Relaxed structures: Fm-3m Pt(110) on Pm-3m HoRh(110)

3 cells of Pt(110) on 2 of HoRh(110), with [1-1-2] along [1-10]; the film is strained by −1.0% and −1.0% in the plane and +1.8% along its normal. The learned potential PET-MAD placed the film on the substrate, for up to three pairs of terminations. DFT then relaxed up to 6 Å on each side of the interface, with the rest of the substrate held and the rest of the film rigid, and the same atoms of each slab alone.

The interface (Ho10Pt27Rh10), relaxed in r2SCAN+rVV10:
47
Lattice="0 4.7719 0 -6.7485 0 0 0 0 36" pbc="T T F"
Ho -6.747 4.771 6.512
Ho -3.373 4.771 6.512
Rh -5.059 2.378 6.779
Rh -1.685 2.378 6.779
Rh -5.061 4.769 8.917
Rh -1.687 4.769 8.917
Ho -6.746 2.384 9.003
Ho -3.372 2.384 9.003
Ho -3.374 0 11.417
Ho 0 0 11.417
Rh -5.061 2.386 11.417
Rh -1.687 2.386 11.417
Ho -6.747 2.386 13.701
Rh -5.016 0.012 13.753
Rh -1.729 4.762 13.753
Ho -3.373 2.388 13.97
Ho -6.745 0 16.003
Rh -5.251 2.317 16.103
Rh -1.49 2.459 16.099
Ho -3.369 0.004 16.535
Pt -3.367 2.391 18.094
Pt -1.164 0.868 18.283
Pt -5.57 3.916 18.284
Pt -3.366 0.006 19.596
Pt -5.614 1.563 19.57
Pt -1.119 3.221 19.57
Pt -1.118 0.798 21.046
Pt -3.366 2.392 20.997
Pt -5.613 3.985 21.047
Pt -3.366 0.006 22.44
Pt -5.61 1.604 22.42
Pt -1.122 3.18 22.42
Pt -1.117 0.801 23.857
Pt -3.366 2.392 23.857
Pt -5.616 3.982 23.857
Pt -3.365 0.006 25.246
Pt -5.614 1.597 25.246
Pt -1.115 3.187 25.246
Pt -1.113 0.802 26.662
Pt -3.363 2.393 26.662
Pt -5.612 3.983 26.662
Pt -3.358 0.008 28.161
Pt -5.608 1.599 28.161
Pt -1.109 3.19 28.161
Pt -1.106 0.803 29.383
Pt -3.356 2.394 29.383
Pt -5.605 3.984 29.383

The strained slab of Fm-3m Pt(110) alone (Pt27), relaxed in r2SCAN+rVV10:
27
Lattice="0 4.7719 0 -6.7485 0 0 0 0 25.6" pbc="T T F"
Pt -1.11 0.797 7.303
Pt -3.359 2.388 7.303
Pt -5.609 3.979 7.303
Pt -3.36 0.002 8.51
Pt -5.61 1.593 8.51
Pt -1.111 3.184 8.51
Pt -1.113 0.798 10.025
Pt -3.362 2.388 10.025
Pt -5.612 3.979 10.025
Pt -3.363 0.002 11.383
Pt -5.613 1.593 11.383
Pt -1.114 3.184 11.383
Pt -1.114 0.798 12.807
Pt -3.363 2.388 12.807
Pt -5.613 3.979 12.807
Pt -3.362 0.002 14.196
Pt -5.612 1.593 14.196
Pt -1.113 3.184 14.196
Pt -1.11 0.798 15.611
Pt -3.36 2.389 15.611
Pt -5.609 3.98 15.611
Pt -3.356 0.005 17.111
Pt -5.605 1.595 17.111
Pt -1.106 3.186 17.111
Pt -1.103 0.8 18.332
Pt -3.353 2.39 18.332
Pt -5.602 3.981 18.332
